Relaxed crystal structures

Na2CuO2 (Cmc21), relaxed in r2SCAN+U:
{"group": "Cmc2_1", "cell": {"a": 2.909, "b": 10.28, "c": 8.108}, "sites": [["Na", "4a", 0, 0.1069, 0], ["Na", "4a", 0, 0.3526, 0.1805], ["Cu", "4a", 0, 0.3778, 0.8454], ["O", "4a", 0, 0.0161, 0.2569], ["O", "4a", 0, 0.2259, 0.4451]]}

Na2CuO2 (Cmc21), relaxed in HSE06:
{"group": "Cmc2_1", "cell": {"a": 2.906, "b": 10.361, "c": 8.132}, "sites": [["Na", "4a", 0, 0.109, 0], ["Na", "4a", 0, 0.3555, 0.1809], ["Cu", "4a", 0, 0.3774, 0.8452], ["O", "4a", 0, 0.0174, 0.2576], ["O", "4a", 0, 0.2256, 0.4432]]}

Na10Cu6MgO12 (Cm), relaxed in r2SCAN+U:
{"group": "Cm", "cell": {"a": 10.182, "b": 8.681, "c": 8.075, "beta": 89.17}, "sites": [["Mg", "2a", 0.1296, 0, 1.0022], ["Na", "4b", 0.0956, 0.3411, 0], ["Na", "2a", 0.9078, 0, 0.5038], ["Na", "4b", 0.8896, 0.3467, 0.4888], ["Na", "4b", 0.3546, 0.3152, 0.1814], ["Na", "2a", 0.6428, 0, 0.6757], ["Na", "4b", 0.6456, 0.3269, 0.6805], ["Cu", "2a", 0.3694, 0, 0.8462], ["Cu", "4b", 0.3732, 0.3338, 0.8493], ["Cu", "2a", 0.6309, 0, 0.3455], ["Cu", "4b", 0.6282, 0.3332, 0.3441], ["O", "2a", 0.0347, 0, 0.2175], ["O", "4b", 0.0263, 0.3322, 0.2606], ["O", "2a", 1.0027, 0, 0.8078], ["O", "4b", 0.975, 0.3329, 0.754], ["O", "2a", 0.2031, 0, 0.4719], ["O", "4b", 0.2353, 0.3339, 0.4489], ["O", "2a", 0.7631, 0, 0.9298], ["O", "4b", 0.7556, 0.3346, 0.9388]]}

Na11Cu7O12 (Cm), relaxed in r2SCAN+U:
{"group": "Cm", "cell": {"a": 10.289, "b": 8.727, "c": 8.012, "beta": 90.36}, "sites": [["Cu", "2a", 0.032, 0, 0.006], ["Na", "4b", 0.0801, 0.3271, 0.0029], ["Na", "2a", 0.8744, 0, 0.5072], ["Na", "4b", 0.8655, 0.3372, 0.501], ["Na", "2a", 0.3157, 0, 0.1756], ["Na", "4b", 0.3263, 0.3315, 0.1816], ["Na", "2a", 0.6204, 0, 0.6838], ["Na", "4b", 0.6261, 0.3333, 0.6911], ["Cu", "2a", 0.3518, 0, 0.847], ["Cu", "4b", 0.3534, 0.3312, 0.8502], ["Cu", "2a", 0.5974, 0, 0.3473], ["Cu", "4b", 0.5984, 0.3301, 0.345], ["O", "2a", -0.0022, 0, 0.2409], ["O", "4b", -0.0114, 0.3343, 0.2625], ["O", "2a", 0.9696, 0, 0.7749], ["O", "4b", 0.9576, 0.3329, 0.7557], ["O", "2a", 0.1945, 0, 0.4498], ["O", "4b", 0.205, 0.3345, 0.4446], ["O", "2a", 0.7444, 0, 0.9387], ["O", "4b", 0.7502, 0.3336, 0.9482]]}

Na3Cu3O4 (C2/m), relaxed in r2SCAN+U:
{"group": "C2/m", "cell": {"a": 13.777, "b": 2.888, "c": 6.133, "beta": 97.19}, "sites": [["Na", "2a", 0, 0, 0], ["Na", "4i", 0.1841, 0, 0.8256], ["Cu", "2d", 0, 0.5, 0.5], ["Cu", "4i", 0.1432, 0, 0.3275], ["O", "4i", 0.3604, 0, 0.8925], ["O", "4i", 0.3647, 0, 0.4573]]}

Na2CuO2 (C2/m), relaxed in r2SCAN+U:
{"group": "C2/m", "cell": {"a": 14.154, "b": 2.862, "c": 6.228, "beta": 102.51}, "sites": [["Na", "2a", 0, 0, 0], ["Na", "2c", 0, 0, 0.5], ["Na", "4i", 0.1859, 0, 0.8192], ["Cu", "4i", 0.1516, 0, 0.321], ["O", "4i", 0.3585, 0, 0.9049], ["O", "4i", 0.3693, 0, 0.4775]]}

Na3Cu3O4 (P-1), relaxed in r2SCAN+U:
{"group": "P-1", "cell": {"a": 6.916, "b": 6.225, "c": 6.738, "alpha": 77.12, "beta": 71.35, "gamma": 63.37}, "sites": [["Cu", "2i", 0.2238, 0.8926, -0.0149], ["Cu", "2i", 0.2187, 0.3919, -0.0071], ["Cu", "2i", 0.9289, 0.216, 0.2886], ["O", "2i", 0.1508, 0.8957, 0.2681], ["O", "2i", 0.7019, 0.1135, 0.2996], ["O", "2i", 0.1517, 0.323, 0.2786], ["O", "2i", 0.7116, 0.5413, 0.2943], ["Na", "2i", 0.9168, 0.7137, 0.3529], ["Na", "2i", 0.4286, 0.9484, 0.3261], ["Na", "2i", 0.3992, 0.4814, 0.3257]]}

Na3Cu3O4 (C2/m), relaxed in r2SCAN+U:
{"group": "C2/m", "cell": {"a": 13.962, "b": 2.89, "c": 6.125, "beta": 105.2}, "sites": [["Cu", "2b", 0, 0.5, 0], ["Na", "2c", 0, 0, 0.5], ["Na", "4i", 0.1826, 0, 0.8038], ["Cu", "4i", 0.1428, 0, 0.2956], ["O", "4i", 0.3596, 0, 0.9305], ["O", "4i", 0.3699, 0, 0.4987]]}
